Relaxed structures from a DFT study of Pt on Si's site next to interstitial O in Si (Fd-3m)

They can include metastable forms, forms that only their symmetry keeps from distorting, and reference structures, such as a clean host or a free molecule. Many lattices were held, and may come from another functional. Learned potentials proposed many of the starting structures, and made any amorphous part.

A supercell with the defect (1 O, 1 Pt and 215 Si atoms), relaxed in r2SCAN:
217
Lattice="16.3327 0 0 0 0 16.3327 0 -16.3327 0" pbc="T T T"
Si 0.68 -15.644 0.674
Si 6.128 -15.642 0.694
Si 11.574 -15.649 0.688
Si 3.406 -12.945 0.675
Si 8.85 -12.926 0.688
Si 14.292 -12.932 0.678
Si 0.673 -10.229 0.671
Si 6.13 -10.227 0.664
Si 11.568 -10.207 0.678
Si 3.397 -7.505 0.661
Si 8.857 -7.487 0.672
Si 14.27 -7.493 0.671
Si 0.661 -4.769 0.661
Si 6.13 -4.767 0.676
Si 11.554 -4.761 0.675
Si 3.4 -2.037 0.677
Si 8.858 -2.038 0.695
Si 14.274 -2.037 0.666
Si 10.206 -14.293 2.046
Si 15.649 -14.295 2.042
Si 2.032 -11.602 2.025
Si 7.484 -11.572 2.047
Si 12.926 -11.573 2.037
Si 4.758 -8.883 2.004
Si 15.632 -8.867 2.017
Si 10.205 -8.85 2.042
Si 2.021 -6.146 2.003
Si 7.497 -6.127 2.029
Si 12.898 -6.134 2.025
Si 4.76 -3.407 2.024
Si 15.617 -3.409 2.006
Si 2.04 -0.67 2.03
Si 7.486 -0.681 2.046
Si 12.927 -0.683 2.048
Si 4.761 -14.293 2.054
Si 10.207 -3.406 2.054
Si 6.139 -7.54 3.333
Si 3.382 -4.785 3.347
Si 0.63 -2.029 3.336
Si 3.405 -15.664 3.415
Si 8.844 -15.655 3.41
Si 14.29 -15.655 3.407
Si 0.678 -12.947 3.41
Si 6.124 -12.933 3.413
Si 11.567 -12.933 3.404
Si 3.401 -10.249 3.366
Si 8.845 -10.21 3.406
Si 14.282 -10.217 3.401
Si 0.66 -7.507 3.366
Si 11.553 -7.488 3.41
Si 8.836 -4.762 3.414
Si 14.251 -4.766 3.368
Si 6.116 -2.051 3.394
Si 11.566 -2.043 3.414
Si 4.744 -6.211 4.638
Si 1.959 -3.423 4.643
Si 2.013 -8.908 4.696
Si 15.594 -6.154 4.698
Si 2.043 -14.305 4.775
Si 7.475 -14.307 4.775
Si 12.924 -14.297 4.764
Si 4.761 -11.569 4.768
Si 10.202 -11.575 4.764
Si 15.641 -11.583 4.762
Si 12.916 -8.858 4.762
Si 7.482 -8.847 4.763
Si 10.194 -6.123 4.775
Si 7.45 -3.414 4.769
Si 12.931 -3.405 4.769
Si 4.753 -0.717 4.771
Si 10.192 -0.692 4.776
Si 15.653 -0.685 4.764
Si 3.392 -7.562 6.004
Si 6.075 -4.886 6.007
Si 0.609 -4.776 6.008
Si 3.285 -2.093 6.014
Si 0.692 -15.676 6.141
Si 6.115 -15.676 6.143
Si 11.566 -15.659 6.129
Si 3.403 -12.934 6.129
Si 8.841 -12.934 6.129
Si 14.286 -12.942 6.127
Si 0.672 -10.222 6.114
Si 6.115 -10.195 6.132
Si 11.558 -10.213 6.126
Si 8.824 -7.475 6.14
Si 14.277 -7.495 6.114
Si 11.565 -4.764 6.129
Si 8.822 -2.052 6.143
Si 14.305 -2.052 6.133
Si 4.416 -3.757 7.211
Si 2.017 -6.156 7.251
Si 4.766 -14.294 7.491
Si 10.233 -14.267 7.49
Si 15.658 -14.3 7.485
Si 2.041 -11.568 7.483
Si 7.482 -11.562 7.485
Si 12.943 -11.556 7.483
Si 4.741 -8.82 7.476
Si 10.2 -8.841 7.485
Si 15.671 -8.828 7.471
Si 7.441 -6.109 7.492
Si 12.931 -6.125 7.483
Si 10.205 -3.4 7.491
Si 15.681 -3.426 7.477
Si 2.057 -0.726 7.494
Si 12.938 -0.685 7.485
Si 7.531 -0.635 7.52
O 5.316 -2.877 8.235
Si 3.423 -15.673 8.849
Si 14.318 -15.677 8.848
Si 0.684 -12.933 8.844
Si 6.127 -12.926 8.849
Si 11.589 -12.91 8.849
Si 3.4 -10.197 8.84
Si 8.821 -10.181 8.847
Si 14.308 -10.191 8.836
Si 11.566 -7.483 8.844
Si 0.727 -7.441 8.801
Pt 3.221 -4.934 8.802
Si 14.302 -4.767 8.84
Si 8.825 -4.742 8.849
Si 11.573 -2.04 8.849
Si 8.888 -15.612 8.868
Si 6.03 -7.402 8.862
Si 0.764 -2.135 8.865
Si 6.287 -1.883 9.068
Si 2.049 -14.303 10.195
Si 7.503 -14.263 10.22
Si 12.957 -14.29 10.205
Si 4.762 -11.561 10.202
Si 15.664 -11.557 10.199
Si 10.209 -11.542 10.205
Si 2.057 -8.809 10.191
Si 7.438 -8.802 10.198
Si 12.943 -8.835 10.199
Si 10.195 -6.117 10.194
Si 15.691 -6.108 10.191
Si 12.938 -3.404 10.202
Si 10.236 -0.663 10.221
Si 15.696 -0.727 10.2
Si 4.697 -6.002 10.292
Si 2.162 -3.465 10.302
Si 7.575 -3.373 10.31
Si 4.792 -0.595 10.307
Si 0.693 -10.184 11.547
Si 14.316 -7.473 11.547
Si 0.691 -15.664 11.56
Si 6.157 -15.587 11.632
Si 11.593 -15.636 11.576
Si 3.405 -12.93 11.56
Si 8.863 -12.906 11.575
Si 14.305 -12.919 11.562
Si 6.119 -10.197 11.565
Si 11.579 -10.194 11.562
Si 3.402 -7.467 11.597
Si 8.834 -7.474 11.56
Si 0.696 -4.763 11.601
Si 11.569 -4.762 11.56
Si 6.146 -4.725 11.62
Si 3.44 -2.017 11.625
Si 8.915 -2.009 11.635
Si 14.301 -2.047 11.566
Si 10.218 -14.28 12.934
Si 15.66 -14.293 12.916
Si 2.043 -11.559 12.908
Si 7.49 -11.552 12.929
Si 12.932 -11.567 12.923
Si 4.765 -8.848 12.938
Si 10.205 -8.838 12.915
Si 15.655 -8.844 12.919
Si 7.498 -6.12 12.948
Si 12.94 -6.123 12.907
Si 15.649 -3.401 12.941
Si 12.946 -0.676 12.93
Si 4.768 -14.252 12.958
Si 2.034 -6.131 12.965
Si 4.787 -3.379 12.985
Si 10.248 -3.399 12.96
Si 2.045 -0.665 12.951
Si 7.508 -0.659 12.961
Si 3.411 -15.639 14.3
Si 8.864 -15.634 14.313
Si 14.3 -15.646 14.288
Si 0.686 -12.926 14.271
Si 6.133 -12.907 14.304
Si 11.575 -12.924 14.293
Si 3.402 -10.215 14.287
Si 8.853 -10.199 14.287
Si 14.292 -10.207 14.281
Si 0.669 -7.498 14.303
Si 6.128 -7.486 14.294
Si 11.573 -7.48 14.27
Si 3.405 -4.761 14.306
Si 8.858 -4.755 14.299
Si 14.282 -4.765 14.288
Si 0.68 -2.038 14.295
Si 6.148 -2.019 14.328
Si 11.593 -2.033 14.306
Si 2.039 -14.285 15.644
Si 15.649 -11.578 15.636
Si 2.033 -8.866 15.645
Si 12.921 -8.85 15.636
Si 10.214 -6.127 15.642
Si 15.633 -6.133 15.645
Si 7.489 -14.279 15.663
Si 12.933 -14.291 15.652
Si 4.76 -11.572 15.652
Si 10.208 -11.566 15.652
Si 7.49 -8.848 15.652
Si 4.766 -6.129 15.654
Si 2.037 -3.401 15.654
Si 7.503 -3.398 15.668
Si 12.928 -3.406 15.654
Si 4.768 -0.663 15.667
Si 10.22 -0.677 15.663
Si 15.651 -0.677 15.653
